Relaxed structures from a DFT study of Si on Ga's site at the inversion domain boundary of the type IDB* on (10-10) in GaN (P63mc)

They can include metastable forms and reference structures, such as a clean host or a free molecule. Learned potentials proposed many of the starting structures, and made any amorphous part.

A guest at one site (Ga143N144Si, charge +1), relaxed in r2SCAN:
288
Lattice="9.551 0 0 0 10.3685 0 0 0 33.1744" pbc="T T T"
N 0.011 3.184 0.889
N 3.173 3.184 0.889
N 6.368 3.193 0.881
Ga 0.005 5.149 0.877
Ga 3.18 5.149 0.877
Ga 6.368 5.146 0.87
N 3.185 8.379 0.884
N 6.368 8.376 0.881
N 9.55 8.379 0.884
Ga 3.194 10.322 0.893
Ga 6.368 10.328 0.87
Ga 9.541 10.322 0.893
N 4.777 0.605 1.798
N 7.959 0.605 1.799
Ga 1.592 2.559 1.811
Ga 4.777 2.559 1.79
Ga 7.958 2.559 1.79
N 1.592 5.812 1.807
N 4.774 5.778 1.797
N 7.961 5.778 1.797
Ga 4.779 7.729 1.789
Ga 7.956 7.729 1.789
Ga 1.592 7.76 1.783
N 1.592 0.551 1.952
N 1.592 3.215 3.632
N 4.766 3.182 3.638
N 7.97 3.182 3.638
Ga 4.771 5.15 3.635
Ga 7.964 5.15 3.635
Ga 1.592 5.164 3.634
N 4.776 8.381 3.631
N 7.959 8.381 3.631
N 1.592 8.544 3.633
Si 1.592 10.334 3.632
Ga 4.774 10.325 3.616
Ga 7.962 10.325 3.616
N 0.131 0.551 4.468
N 3.053 0.551 4.468
N 6.368 0.6 4.54
Ga 0.017 2.556 4.534
Ga 3.167 2.555 4.534
Ga 6.368 2.556 4.547
N 0.009 5.815 4.542
N 3.175 5.815 4.542
N 6.368 5.781 4.546
Ga 6.368 7.73 4.547
Ga 3.191 7.76 4.548
Ga 9.544 7.76 4.548
N 0.003 3.197 6.363
N 3.181 3.197 6.363
N 6.368 3.206 6.377
Ga 6.368 5.15 6.401
Ga 0.002 5.153 6.395
Ga 3.182 5.153 6.395
N 0.004 8.39 6.38
N 3.18 8.39 6.38
N 6.368 8.386 6.379
Ga 0.02 10.324 6.4
Ga 3.164 10.324 6.4
Ga 6.368 10.328 6.394
N 4.763 0.599 7.239
N 7.972 0.599 7.239
N 1.592 0.602 7.27
Ga 1.592 2.584 7.276
Ga 4.775 2.582 7.267
Ga 7.96 2.582 7.267
N 1.592 5.77 7.275
N 4.773 5.775 7.271
N 7.963 5.775 7.271
Ga 1.592 7.749 7.28
Ga 4.777 7.756 7.276
Ga 7.958 7.756 7.276
Ga 1.592 0.662 9.232
Ga 4.771 0.658 9.214
Ga 7.964 0.658 9.214
N 1.592 2.642 9.209
N 4.774 2.637 9.202
N 7.961 2.636 9.202
Ga 1.592 5.838 9.234
Ga 4.775 5.841 9.23
Ga 7.96 5.842 9.23
N 1.592 7.82 9.213
N 4.775 7.823 9.21
N 7.96 7.823 9.21
N -0.001 0.026 10.1
N 3.185 0.026 10.1
N 6.368 0.029 10.086
Ga 3.186 3.266 10.102
Ga 6.368 3.264 10.096
Ga 9.549 3.266 10.102
N 3.185 5.21 10.108
N 6.368 5.209 10.104
N 9.55 5.21 10.108
Ga 0 8.449 10.103
Ga 3.184 8.449 10.103
Ga 6.368 8.451 10.099
Ga 6.368 0.677 11.947
N 0 2.627 11.938
N 3.184 2.627 11.938
N 6.368 2.627 11.934
N 0 7.812 11.94
N 3.184 7.812 11.94
N 6.368 7.812 11.937
Ga 3.185 0.677 11.955
Ga 9.55 0.677 11.955
Ga 0 5.862 11.959
Ga 3.184 5.862 11.959
Ga 6.368 5.861 11.956
N 1.592 0.034 12.857
N 4.778 0.033 12.855
N 7.957 0.033 12.855
Ga 1.592 3.263 12.865
Ga 4.777 3.263 12.864
Ga 7.958 3.263 12.864
N 1.592 5.217 12.861
N 4.777 5.218 12.861
N 7.959 5.218 12.861
Ga 1.592 8.448 12.866
Ga 4.776 8.447 12.865
Ga 7.959 8.447 12.865
Ga 1.592 0.673 14.706
Ga 4.777 0.672 14.704
Ga 7.958 0.672 14.704
N 1.592 2.625 14.698
N 4.776 2.625 14.697
N 7.959 2.625 14.697
Ga 1.592 5.857 14.708
Ga 4.776 5.857 14.708
Ga 7.959 5.857 14.708
N 1.592 7.81 14.699
N 4.776 7.81 14.699
N 7.959 7.81 14.699
N 0 0.033 15.617
N 3.184 0.033 15.617
N 6.368 0.033 15.618
Ga 0 3.264 15.623
Ga 3.184 3.264 15.623
Ga 6.368 3.264 15.623
N 0 5.217 15.62
N 3.184 5.217 15.62
N 6.368 5.217 15.62
Ga 0 8.448 15.623
Ga 3.184 8.448 15.623
Ga 6.368 8.448 15.624
Ga 0 0.672 17.462
Ga 3.184 0.672 17.462
Ga 6.368 0.672 17.462
N 0 2.626 17.458
N 3.184 2.626 17.458
N 6.368 2.626 17.458
Ga 0 5.856 17.463
Ga 3.184 5.856 17.463
Ga 6.368 5.856 17.463
N 0 7.81 17.459
N 3.184 7.81 17.459
N 6.368 7.81 17.459
N 1.592 0.034 18.378
N 4.776 0.034 18.379
N 7.959 0.034 18.379
Ga 1.592 3.265 18.379
Ga 4.776 3.265 18.379
Ga 7.959 3.265 18.379
N 1.592 5.218 18.379
N 4.776 5.218 18.379
N 7.959 5.218 18.379
Ga 1.592 8.449 18.379
Ga 4.776 8.449 18.379
Ga 7.959 8.449 18.379
Ga 1.592 0.672 20.221
Ga 4.776 0.672 20.221
Ga 7.959 0.672 20.221
N 1.592 2.627 20.218
N 4.776 2.627 20.218
N 7.959 2.627 20.218
Ga 1.592 5.856 20.221
Ga 4.776 5.856 20.221
Ga 7.959 5.856 20.221
N 1.592 7.811 20.218
N 4.776 7.811 20.218
N 7.959 7.811 20.218
N 0 0.037 21.14
N 3.184 0.037 21.14
N 6.368 0.037 21.14
Ga 0 3.271 21.129
Ga 3.184 3.271 21.129
Ga 6.368 3.271 21.129
N 0 5.221 21.139
N 3.184 5.221 21.139
N 6.368 5.221 21.139
Ga 0 8.455 21.13
Ga 3.184 8.455 21.13
Ga 6.368 8.455 21.13
Ga 0 0.676 22.986
Ga 3.184 0.676 22.986
Ga 6.368 0.676 22.986
N 0 2.621 22.974
N 3.184 2.621 22.974
N 6.368 2.621 22.974
Ga 0 5.86 22.985
Ga 3.184 5.86 22.985
Ga 6.368 5.86 22.985
N 0 7.805 22.974
N 3.184 7.805 22.974
N 6.368 7.805 22.974
N 1.592 0.049 23.872
N 4.776 0.049 23.873
N 7.959 0.049 23.873
Ga 1.592 3.252 23.857
Ga 4.776 3.251 23.858
Ga 7.959 3.251 23.858
N 1.592 5.233 23.87
N 4.776 5.233 23.871
N 7.959 5.233 23.871
Ga 1.592 8.436 23.858
Ga 4.776 8.436 23.859
Ga 7.959 8.436 23.859
N 1.592 3.186 25.81
N 4.776 3.186 25.811
N 7.959 3.186 25.811
Ga 1.592 5.168 25.812
Ga 4.776 5.168 25.813
Ga 7.959 5.168 25.813
N 1.592 8.371 25.81
N 4.776 8.371 25.811
N 7.959 8.371 25.811
Ga 1.592 10.352 25.814
Ga 4.776 10.352 25.816
Ga 7.959 10.352 25.816
N 0 0.613 26.71
N 3.184 0.613 26.71
N 6.368 0.612 26.714
Ga 0 2.558 26.685
Ga 3.184 2.558 26.685
Ga 6.368 2.558 26.687
N 0 5.797 26.707
N 3.184 5.797 26.707
N 6.368 5.797 26.708
Ga 0 7.742 26.685
Ga 3.184 7.742 26.685
Ga 6.368 7.742 26.687
N 0 3.194 28.542
N 3.184 3.194 28.542
N 6.368 3.194 28.545
Ga 0 5.145 28.54
Ga 3.184 5.145 28.54
Ga 6.368 5.145 28.542
N 0 8.379 28.542
N 3.184 8.379 28.542
N 6.368 8.38 28.545
Ga 0.001 10.328 28.544
Ga 3.183 10.328 28.544
Ga 6.368 10.329 28.55
Ga 1.592 2.558 29.449
Ga 1.592 7.741 29.448
Ga 4.775 7.742 29.45
Ga 7.96 7.742 29.45
N 1.592 0.602 29.47
N 4.772 0.603 29.472
N 7.963 0.603 29.472
Ga 4.774 2.558 29.451
Ga 7.961 2.558 29.451
N 1.592 5.787 29.461
N 4.775 5.787 29.462
N 7.96 5.787 29.462
N 1.592 3.193 31.299
N 4.773 3.192 31.304
N 7.962 3.192 31.304
Ga 1.592 5.146 31.289
Ga 4.775 5.146 31.291
Ga 7.96 5.146 31.291
N 1.592 8.376 31.301
N 4.774 8.379 31.303
N 7.962 8.379 31.303
Ga 1.592 10.327 31.297
Ga 4.771 10.331 31.301
Ga 7.964 10.331 31.301
N 0.013 0.601 32.248
N 3.171 0.601 32.248
N 6.368 0.601 32.221
Ga 0.004 2.557 32.21
Ga 3.18 2.557 32.21
Ga 6.368 2.555 32.208
N 0.002 5.783 32.222
N 3.182 5.783 32.222
N 6.368 5.785 32.216
Ga 0.001 7.735 32.206
Ga 3.184 7.735 32.206
Ga 6.368 7.738 32.206

A guest at one site (Ga143N144Si, charge +1), relaxed in r2SCAN:
288
Lattice="9.551 0 0 0 10.3685 0 0 0 33.1744" pbc="T T T"
N 6.367 3.188 0.883
Ga 0.017 5.148 0.884
Ga 3.167 5.148 0.884
Ga 6.367 5.147 0.87
N 0.008 8.402 0.882
N 3.175 8.402 0.882
N 6.367 8.368 0.879
Ga 6.367 10.32 0.871
Ga 3.191 10.351 0.87
Ga 9.544 10.351 0.87
N 0.131 3.139 0.956
N 3.052 3.139 0.956
N 4.775 0.6 1.794
N 7.959 0.6 1.794
N 1.592 0.763 1.792
Ga 4.773 2.542 1.809
Ga 7.961 2.542 1.809
Si 1.592 2.551 1.793
N 1.592 5.802 1.793
N 4.765 5.77 1.787
N 7.969 5.77 1.787
Ga 4.771 7.736 1.791
Ga 7.964 7.736 1.791
Ga 1.592 7.75 1.792
N 1.592 3.141 3.471
N 4.776 3.195 3.625
N 7.958 3.195 3.625
Ga 1.592 5.151 3.615
Ga 4.777 5.15 3.636
Ga 7.957 5.15 3.636
N 1.592 8.402 3.617
N 4.774 8.369 3.627
N 7.96 8.369 3.627
Ga 4.779 10.32 3.637
Ga 7.955 10.32 3.637
Ga 1.592 10.351 3.643
N 3.185 0.6 4.54
N 6.367 0.597 4.543
N 9.55 0.6 4.54
Ga 3.193 2.539 4.524
Ga 6.367 2.546 4.548
Ga 9.541 2.539 4.524
N 0.011 5.774 4.536
N 3.172 5.774 4.536
N 6.367 5.783 4.544
Ga 0.004 7.735 4.541
Ga 3.179 7.735 4.541
Ga 6.367 7.732 4.548
N 0.013 3.201 6.345
N 3.171 3.201 6.345
N 6.367 3.202 6.373
Ga 0.004 5.149 6.399
Ga 3.18 5.149 6.399
Ga 6.367 5.147 6.403
N 0.001 8.383 6.373
N 3.182 8.383 6.373
N 6.367 8.386 6.378
Ga 0 10.328 6.403
Ga 3.183 10.328 6.403
Ga 6.367 10.33 6.403
N 1.592 0.59 7.271
N 4.773 0.594 7.268
N 7.961 0.594 7.268
Ga 1.592 2.569 7.266
Ga 4.77 2.574 7.262
Ga 7.964 2.574 7.262
N 1.592 5.775 7.275
N 4.772 5.773 7.27
N 7.962 5.773 7.27
Ga 1.592 7.757 7.275
Ga 4.775 7.757 7.273
Ga 7.96 7.757 7.273
Ga 1.592 0.661 9.229
Ga 4.775 0.664 9.226
Ga 7.96 0.664 9.226
N 1.592 2.644 9.202
N 4.772 2.646 9.199
N 7.962 2.646 9.199
Ga 1.592 5.846 9.232
Ga 4.774 5.845 9.229
Ga 7.96 5.845 9.229
N 1.592 7.827 9.211
N 4.775 7.826 9.209
N 7.96 7.826 9.209
N -0.001 0.031 10.106
N 3.184 0.031 10.106
N 6.367 0.032 10.103
Ga 0.001 3.271 10.098
Ga 3.183 3.271 10.098
Ga 6.367 3.271 10.093
N 0 5.215 10.108
N 3.183 5.215 10.108
N 6.367 5.215 10.105
Ga -0.001 8.454 10.101
Ga 3.184 8.454 10.101
Ga 6.367 8.455 10.099
N 0 2.631 11.938
N 3.183 2.631 11.938
N 6.367 2.631 11.934
N 0 7.816 11.941
N 3.184 7.816 11.941
N 6.367 7.816 11.939
Ga 0 0.681 11.957
Ga 3.184 0.681 11.957
Ga 6.367 0.681 11.955
Ga 0 5.866 11.958
Ga 3.184 5.866 11.958
Ga 6.367 5.865 11.956
N 1.592 0.037 12.861
N 4.776 0.037 12.861
N 7.959 0.037 12.861
Ga 1.592 3.267 12.864
Ga 4.776 3.267 12.862
Ga 7.958 3.267 12.862
N 1.592 5.221 12.863
N 4.776 5.221 12.862
N 7.959 5.221 12.862
Ga 1.592 8.451 12.865
Ga 4.776 8.451 12.865
Ga 7.959 8.451 12.865
Ga 1.592 0.676 14.707
Ga 4.776 0.676 14.706
Ga 7.959 0.676 14.706
N 1.592 2.629 14.7
N 4.776 2.629 14.698
N 7.959 2.629 14.698
Ga 1.592 5.86 14.708
Ga 4.776 5.86 14.707
Ga 7.959 5.86 14.707
N 1.592 7.813 14.701
N 4.775 7.813 14.7
N 7.959 7.813 14.7
N 0 0.036 15.621
N 3.184 0.036 15.621
N 6.367 0.036 15.621
Ga 0 3.267 15.622
Ga 3.184 3.267 15.622
Ga 6.367 3.267 15.622
N 0 5.22 15.622
N 3.184 5.22 15.622
N 6.367 5.22 15.622
Ga 0 8.451 15.623
Ga 3.184 8.451 15.623
Ga 6.367 8.451 15.623
Ga 0 0.674 17.462
Ga 3.184 0.674 17.462
Ga 6.367 0.674 17.462
N 0 2.628 17.46
N 3.184 2.628 17.46
N 6.367 2.628 17.46
Ga 0 5.859 17.463
Ga 3.184 5.859 17.463
Ga 6.367 5.859 17.463
N 0 7.812 17.46
N 3.184 7.812 17.46
N 6.367 7.812 17.46
N 1.592 0.036 18.381
N 4.775 0.036 18.381
N 7.959 0.036 18.381
Ga 1.592 3.267 18.379
Ga 4.775 3.267 18.379
Ga 7.959 3.267 18.379
N 1.592 5.22 18.381
N 4.775 5.22 18.381
N 7.959 5.22 18.381
Ga 1.592 8.451 18.379
Ga 4.775 8.451 18.379
Ga 7.959 8.451 18.379
Ga 1.592 0.674 20.221
Ga 4.775 0.674 20.221
Ga 7.959 0.674 20.221
N 1.592 2.628 20.221
N 4.775 2.628 20.22
N 7.959 2.628 20.22
Ga 1.592 5.858 20.221
Ga 4.775 5.858 20.221
Ga 7.959 5.858 20.221
N 1.592 7.813 20.22
N 4.775 7.813 20.22
N 7.959 7.813 20.22
N 0 0.038 21.141
N 3.184 0.038 21.141
N 6.367 0.038 21.141
Ga 0 3.272 21.13
Ga 3.184 3.272 21.13
Ga 6.367 3.272 21.13
N 0 5.222 21.142
N 3.184 5.222 21.142
N 6.367 5.222 21.142
Ga 0 8.456 21.129
Ga 3.184 8.456 21.129
Ga 6.367 8.456 21.129
Ga 0 0.677 22.985
Ga 3.184 0.677 22.985
Ga 6.367 0.677 22.985
N -0.001 2.622 22.977
N 3.184 2.622 22.977
N 6.367 2.621 22.977
Ga -0.001 5.861 22.986
Ga 3.184 5.861 22.986
Ga 6.367 5.861 22.986
N -0.001 7.805 22.975
N 3.184 7.805 22.975
N 6.367 7.805 22.975
N 1.592 0.049 23.872
N 4.776 0.049 23.872
N 7.959 0.049 23.872
Ga 1.592 3.252 23.859
Ga 4.776 3.252 23.86
Ga 7.958 3.252 23.86
N 1.592 5.233 23.873
N 4.776 5.233 23.874
N 7.959 5.233 23.874
Ga 1.592 8.437 23.856
Ga 4.776 8.437 23.857
Ga 7.959 8.437 23.857
N 1.592 3.187 25.815
N 4.777 3.187 25.817
N 7.957 3.187 25.817
Ga 1.592 5.168 25.813
Ga 4.776 5.168 25.814
Ga 7.958 5.168 25.814
N 1.592 8.371 25.811
N 4.776 8.371 25.811
N 7.958 8.371 25.811
Ga 1.592 10.352 25.811
Ga 4.776 10.352 25.812
Ga 7.958 10.352 25.812
N 0 0.613 26.708
N 3.184 0.613 26.708
N 6.367 0.613 26.711
Ga 3.184 2.557 26.686
Ga 6.367 2.558 26.694
Ga 9.55 2.557 26.686
N 0 5.797 26.709
N 3.183 5.797 26.709
N 6.367 5.796 26.713
Ga -0.001 7.742 26.683
Ga 3.184 7.742 26.683
Ga 6.367 7.742 26.686
N 3.185 3.193 28.547
N 9.549 3.193 28.547
Ga -0.001 5.143 28.54
Ga 3.184 5.143 28.54
Ga 6.367 5.143 28.546
N -0.001 8.377 28.541
N 3.184 8.377 28.541
N 6.367 8.377 28.545
Ga 3.184 10.326 28.538
Ga 6.367 10.328 28.542
Ga 9.55 10.326 28.538
N 6.367 3.192 28.562
Ga 1.592 2.554 29.445
Ga 1.592 7.739 29.445
Ga 4.774 7.738 29.449
Ga 7.96 7.738 29.449
N 1.592 0.6 29.461
N 4.774 0.602 29.465
N 7.96 0.602 29.465
Ga 4.771 2.555 29.462
Ga 7.964 2.555 29.462
N 1.592 5.785 29.462
N 4.773 5.783 29.467
N 7.961 5.783 29.467
N 1.592 3.195 31.3
N 4.762 3.19 31.33
N 7.972 3.19 31.331
Ga 1.592 5.149 31.288
Ga 4.775 5.146 31.296
Ga 7.96 5.146 31.296
N 1.592 8.369 31.299
N 4.772 8.372 31.302
N 7.962 8.372 31.302
Ga 1.592 10.319 31.284
Ga 4.776 10.323 31.29
Ga 7.958 10.323 31.29
N 0.004 0.599 32.216
N 3.179 0.599 32.216
N 6.367 0.594 32.217
Ga 0.02 2.542 32.21
Ga 3.163 2.542 32.21
Ga 6.367 2.543 32.214
N 0.002 5.773 32.23
N 3.181 5.773 32.23
N 6.367 5.781 32.216
Ga 0.001 7.738 32.214
Ga 3.182 7.738 32.214
Ga 6.367 7.735 32.208

A guest at one site (Ga143N144Si, charge +1), relaxed in r2SCAN:
288
Lattice="9.551 0 0 0 10.3685 0 0 0 33.1744" pbc="T T T"
N 0 3.211 0.874
N 3.174 3.179 0.88
N 6.378 3.179 0.88
Ga 3.179 5.145 0.875
Ga 6.372 5.145 0.875
Ga 0 5.16 0.874
N 3.184 8.378 0.873
N 6.367 8.378 0.873
N 0 8.541 0.875
Si 0 10.33 0.873
Ga 3.182 10.32 0.857
Ga 6.37 10.32 0.857
N 1.461 0.548 1.711
N 8.091 0.548 1.711
N 4.776 0.597 1.783
Ga 1.575 2.556 1.783
Ga 4.776 2.556 1.796
Ga 7.976 2.557 1.783
N 1.584 5.811 1.785
N 4.776 5.777 1.788
N 7.968 5.811 1.785
Ga 4.776 7.729 1.795
Ga 1.599 7.76 1.797
Ga 7.952 7.759 1.797
N 1.59 3.184 3.611
N 4.776 3.192 3.625
N 7.962 3.184 3.611
Ga 1.591 5.15 3.629
Ga 4.776 5.146 3.636
Ga 7.961 5.15 3.63
N 1.588 8.378 3.626
N 4.776 8.373 3.625
N 7.964 8.378 3.626
Ga 1.572 10.322 3.633
Ga 4.776 10.323 3.628
Ga 7.98 10.322 3.633
N 0 0.605 4.541
N 3.171 0.6 4.51
N 6.381 0.599 4.51
Ga 0 2.556 4.547
Ga 3.183 2.553 4.539
Ga 6.369 2.553 4.539
N 0 5.779 4.543
N 3.181 5.782 4.54
N 6.371 5.782 4.54
Ga 3.185 7.73 4.546
Ga 6.367 7.73 4.546
Ga 0 7.726 4.551
N 0 3.204 6.374
N 3.182 3.202 6.369
N 6.37 3.202 6.369
Ga 0 5.149 6.404
Ga 3.183 5.148 6.4
Ga 6.369 5.148 6.4
N 0 8.388 6.376
N 3.183 8.389 6.372
N 6.369 8.389 6.372
Ga 0 10.332 6.405
Ga 3.18 10.333 6.387
Ga 6.372 10.333 6.387
N 1.594 0.595 7.266
N 4.776 0.596 7.251
N 7.958 0.595 7.266
Ga 1.593 2.576 7.272
Ga 4.776 2.577 7.266
Ga 7.959 2.576 7.272
N 1.593 5.778 7.273
N 4.776 5.778 7.269
N 7.959 5.778 7.273
Ga 1.593 7.759 7.275
Ga 4.776 7.761 7.272
Ga 7.959 7.759 7.275
Ga 1.593 0.659 9.226
Ga 4.776 0.658 9.217
Ga 7.959 0.659 9.226
N 1.592 2.64 9.209
N 4.776 2.639 9.204
N 7.96 2.64 9.209
Ga 1.593 5.844 9.229
Ga 4.776 5.844 9.226
Ga 7.959 5.844 9.229
N 1.592 7.825 9.211
N 4.776 7.825 9.209
N 7.959 7.825 9.211
N 0 0.029 10.104
N 3.186 0.029 10.102
N 6.366 0.029 10.102
Ga 0 3.268 10.1
Ga 3.185 3.267 10.098
Ga 6.367 3.267 10.098
N 0 5.212 10.108
N 3.185 5.212 10.106
N 6.367 5.212 10.107
Ga 0 8.452 10.101
Ga 3.185 8.452 10.1
Ga 6.367 8.452 10.1
N 0 2.629 11.94
N 3.185 2.629 11.939
N 6.367 2.629 11.939
N 0 7.813 11.941
N 3.184 7.813 11.941
N 6.367 7.813 11.941
Ga 0 0.679 11.955
Ga 3.185 0.679 11.953
Ga 6.367 0.679 11.953
Ga 0 5.863 11.957
Ga 3.184 5.863 11.956
Ga 6.367 5.863 11.956
N 1.593 0.035 12.86
N 4.776 0.035 12.861
N 7.959 0.035 12.86
Ga 1.593 3.265 12.863
Ga 4.776 3.265 12.864
Ga 7.959 3.265 12.863
N 1.592 5.219 12.862
N 4.776 5.219 12.862
N 7.959 5.219 12.862
Ga 1.592 8.449 12.864
Ga 4.776 8.449 12.864
Ga 7.959 8.449 12.864
Ga 1.592 0.674 14.705
Ga 4.776 0.674 14.705
Ga 7.959 0.674 14.705
N 1.592 2.627 14.7
N 4.776 2.627 14.7
N 7.959 2.627 14.7
Ga 1.592 5.858 14.706
Ga 4.776 5.858 14.706
Ga 7.959 5.858 14.706
N 1.592 7.811 14.701
N 4.776 7.811 14.701
N 7.959 7.811 14.701
N 0 0.035 15.621
N 3.184 0.035 15.621
N 6.368 0.035 15.621
Ga 0 3.265 15.622
Ga 3.184 3.265 15.622
Ga 6.368 3.265 15.622
N 0 5.219 15.622
N 3.184 5.219 15.622
N 6.368 5.219 15.622
Ga 0 8.45 15.622
Ga 3.184 8.45 15.623
Ga 6.368 8.45 15.623
Ga 0 0.673 17.462
Ga 3.184 0.673 17.462
Ga 6.368 0.673 17.462
N 0 2.627 17.46
N 3.184 2.627 17.46
N 6.368 2.627 17.46
Ga 0 5.857 17.462
Ga 3.184 5.858 17.462
Ga 6.368 5.858 17.462
N 0 7.811 17.461
N 3.184 7.811 17.461
N 6.368 7.811 17.461
N 1.592 0.035 18.382
N 4.776 0.035 18.382
N 7.959 0.035 18.382
Ga 1.592 3.266 18.378
Ga 4.776 3.266 18.378
Ga 7.959 3.266 18.378
N 1.592 5.219 18.381
N 4.776 5.219 18.382
N 7.959 5.219 18.381
Ga 1.592 8.451 18.378
Ga 4.776 8.451 18.378
Ga 7.959 8.451 18.378
Ga 1.592 0.673 20.221
Ga 4.776 0.673 20.221
Ga 7.959 0.673 20.221
N 1.592 2.628 20.22
N 4.776 2.628 20.22
N 7.959 2.628 20.22
Ga 1.592 5.858 20.22
Ga 4.776 5.858 20.22
Ga 7.959 5.858 20.22
N 1.592 7.812 20.221
N 4.776 7.812 20.221
N 7.959 7.812 20.221
N 0 0.038 21.143
N 3.184 0.038 21.144
N 6.367 0.038 21.144
Ga 0 3.272 21.128
Ga 3.184 3.272 21.128
Ga 6.367 3.272 21.128
N 0 5.222 21.141
N 3.184 5.222 21.142
N 6.367 5.222 21.142
Ga 0 8.456 21.128
Ga 3.184 8.456 21.129
Ga 6.367 8.456 21.129
Ga 0 0.677 22.985
Ga 3.184 0.677 22.987
Ga 6.367 0.677 22.987
N 0 2.621 22.975
N 3.184 2.621 22.976
N 6.367 2.621 22.976
Ga 0 5.861 22.984
Ga 3.184 5.861 22.985
Ga 6.367 5.861 22.985
N 0 7.806 22.976
N 3.185 7.806 22.977
N 6.367 7.806 22.977
N 1.592 0.05 23.876
N 4.776 0.052 23.88
N 7.96 0.05 23.876
Ga 1.592 3.252 23.856
Ga 4.776 3.252 23.858
Ga 7.959 3.252 23.856
N 1.592 5.234 23.872
N 4.776 5.233 23.874
N 7.959 5.234 23.872
Ga 1.592 8.437 23.857
Ga 4.776 8.439 23.859
Ga 7.959 8.437 23.857
N 1.592 3.185 25.811
N 4.776 3.184 25.814
N 7.959 3.185 25.811
Ga 1.592 5.167 25.811
Ga 4.776 5.167 25.813
Ga 7.959 5.167 25.811
N 1.592 8.37 25.812
N 4.776 8.371 25.815
N 7.96 8.37 25.812
Ga 1.591 10.351 25.815
Ga 4.776 10.351 25.821
Ga 7.96 10.351 25.815
N 0 0.611 26.717
N 3.18 0.611 26.719
N 6.371 0.611 26.719
Ga 0 2.556 26.683
Ga 3.183 2.557 26.685
Ga 6.369 2.557 26.685
N 0 5.796 26.708
N 3.183 5.796 26.709
N 6.368 5.796 26.709
Ga 0 7.74 26.683
Ga 3.183 7.741 26.685
Ga 6.368 7.741 26.685
N 0 3.192 28.542
N 3.181 3.19 28.546
N 6.37 3.19 28.546
Ga 0 5.142 28.538
Ga 3.183 5.141 28.54
Ga 6.368 5.141 28.54
N 0 8.375 28.544
N 3.182 8.378 28.545
N 6.37 8.378 28.545
Ga 0 10.323 28.546
Ga 3.179 10.327 28.55
Ga 6.373 10.327 28.55
Ga 4.776 2.555 29.448
Ga 1.592 7.736 29.447
Ga 4.776 7.738 29.446
Ga 7.96 7.735 29.446
N 1.579 0.6 29.491
N 4.776 0.6 29.464
N 7.972 0.6 29.491
Ga 1.588 2.557 29.451
Ga 7.963 2.557 29.451
N 1.591 5.782 29.464
N 4.776 5.784 29.459
N 7.961 5.782 29.464
N 1.581 3.182 31.306
N 4.776 3.191 31.298
N 7.971 3.182 31.306
Ga 1.588 5.146 31.294
Ga 4.776 5.143 31.287
Ga 7.964 5.146 31.294
N 1.593 8.377 31.301
N 4.776 8.374 31.298
N 7.958 8.377 31.301
Ga 1.602 10.319 31.311
Ga 4.776 10.326 31.288
Ga 7.95 10.319 31.311
N 3.185 0.603 32.216
N 6.367 0.603 32.216
Ga 0 2.557 32.229
Ga 3.186 2.557 32.208
Ga 6.366 2.557 32.207
N 0 5.811 32.224
N 3.183 5.777 32.214
N 6.369 5.777 32.214
Ga 3.188 7.727 32.206
Ga 6.364 7.727 32.206
Ga 0 7.759 32.201
N 0 0.549 32.37
